Relaxed crystal structures

CsBa2Cr2F9 (C2), relaxed in r2SCAN+U:
{"group": "C2", "cell": {"a": 10.306, "b": 6.166, "c": 7.629, "beta": 114.3}, "sites": [["Cs", "2a", 0, 0, 0], ["Ba", "4c", 0.7846, -0.018, 0.3598], ["Cr", "4c", 0.4043, -0.0048, 0.1958], ["F", "2a", 0, 0.4908, 0], ["F", "4c", 0.2268, 0.2574, 0.9456], ["F", "4c", 0.2854, 0.0419, 0.3379], ["F", "4c", 0.5636, 0.7446, 0.3638], ["F", "4c", 0.5276, 0.2442, 0.3288]]}

Ba4CrF10 (I4), relaxed in r2SCAN+U:
{"group": "I4", "cell": {"a": 9.819, "c": 6.248}, "sites": [["Cr", "2a", 0, 0, 0.188], ["Ba", "8c", 0.3943, 0.193, -0.003], ["F", "8c", 0.1811, 0.0794, 0.2218], ["F", "8c", 0.2287, 0.116, 0.6958], ["F", "4b", 0, 0.5, 0.2474]]}

BaCrF4 (Cmc21), relaxed in r2SCAN+U:
{"group": "Cmc2_1", "cell": {"a": 4.574, "b": 14.092, "c": 5.694}, "sites": [["Ba", "4a", 0.5, 0.3636, 0.46], ["Cr", "4a", 0, 0.4067, -0.0051], ["F", "4a", 0, 0.3293, 0.7091], ["F", "4a", 0, 0.2955, 0.202], ["F", "4a", 0, 0.4732, 0.3103], ["F", "4a", 0.5, 0.4395, 0.0154]]}

Ba2CrF6 (P-1), relaxed in r2SCAN+U:
{"group": "P-1", "cell": {"a": 6.317, "b": 6.257, "c": 4.336, "alpha": 91.43, "beta": 88.33, "gamma": 125.47}, "sites": [["Cr", "1a", 0, 0, 0], ["Ba", "2i", 0.3279, 0.6598, 0.7299], ["F", "2i", 0.2501, 0.8556, 0.2399], ["F", "2i", 0.1023, 0.3248, 0.2306], ["F", "2i", 0.6613, 0.7676, 0.2234]]}

Ba2CrF6 (P-1), relaxed in r2SCAN+U:
{"group": "P-1", "cell": {"a": 6.047, "b": 6.207, "c": 8.715, "alpha": 90.06, "beta": 89.38, "gamma": 121.85}, "sites": [["Cr", "1a", 0, 0, 0], ["Cr", "1b", 0, 0, 0.5], ["Ba", "2i", 0.3314, 0.6597, 0.3658], ["Ba", "2i", 0.3355, 0.6697, 0.8665], ["F", "2i", 0.2546, 0.865, 0.1212], ["F", "2i", 0.1096, 0.3282, 0.1127], ["F", "2i", 0.6672, 0.7748, 0.1147], ["F", "2i", 0.1296, 0.3871, 0.6223], ["F", "2i", 0.6683, 0.7741, 0.6157], ["F", "2i", 0.2184, 0.8869, 0.6091]]}

Ba2CrF6 (P-1), relaxed in PBEsol:
{"group": "P-1", "cell": {"a": 6.057, "b": 6.227, "c": 8.644, "alpha": 90.32, "beta": 89.02, "gamma": 122.5}, "sites": [["Cr", "1a", 0, 0, 0], ["Cr", "1b", 0, 0, 0.5], ["Ba", "2i", 0.3306, 0.6581, 0.3668], ["Ba", "2i", 0.3366, 0.6701, 0.8682], ["F", "2i", 0.2657, 0.8661, 0.1232], ["F", "2i", 0.0986, 0.3213, 0.111], ["F", "2i", 0.6688, 0.7685, 0.113], ["F", "2i", 0.1261, 0.3986, 0.6242], ["F", "2i", 0.6715, 0.7681, 0.6156], ["F", "2i", 0.2198, 0.8957, 0.6049]]}

Ba2CrF6 (P21/c), relaxed in r2SCAN+U:
{"group": "P2_1/n", "cell": {"a": 5.629, "b": 6.982, "c": 7.999, "beta": 97.41}, "sites": [["Cr", "2a", 0, 0, 0], ["Ba", "4e", 0.5559, 0.9053, 0.2618], ["F", "4e", 0.1021, 0.0432, 0.242], ["F", "4e", 0.658, 0.1654, 0.0498], ["F", "4e", 0.1161, 0.2641, 0.9436]]}

Ba4CrF10 (P-1), relaxed in r2SCAN+U:
{"group": "P-1", "cell": {"a": 10.234, "b": 6.173, "c": 4.347, "alpha": 90.88, "beta": 90.64, "gamma": 108.24}, "sites": [["Cr", "1a", 0, 0, 0], ["Ba", "2i", 0.1764, 0.5761, 0.7275], ["Ba", "2i", 0.3731, 0.1783, 0.2476], ["F", "2i", 0.1598, 0.7878, 0.2315], ["F", "2i", 0.066, 0.3064, 0.2163], ["F", "2i", 0.1653, 0.1137, 0.7561], ["F", "2i", 0.4006, 0.4637, 0.7477], ["F", "2i", 0.3981, 0.9342, 0.7436]]}

Ba2CrF6 (P-1), relaxed in r2SCAN+U:
{"group": "P-1", "cell": {"a": 12.09, "b": 6.246, "c": 4.336, "alpha": 89.96, "beta": 89.36, "gamma": 121.9}, "sites": [["Cr", "1a", 0, 0, 0], ["Cr", "1d", 0.5, 0, 0], ["Ba", "2i", 0.1656, 0.6423, 0.7308], ["Ba", "2i", 0.6681, 0.686, 0.7322], ["F", "2i", 0.1227, 0.8374, 0.2382], ["F", "2i", 0.0575, 0.3204, 0.2288], ["F", "2i", 0.8329, 0.7972, 0.2307], ["F", "2i", 0.5666, 0.3978, 0.2417], ["F", "2i", 0.3346, 0.7517, 0.2266], ["F", "2i", 0.6139, 0.9078, 0.2231]]}
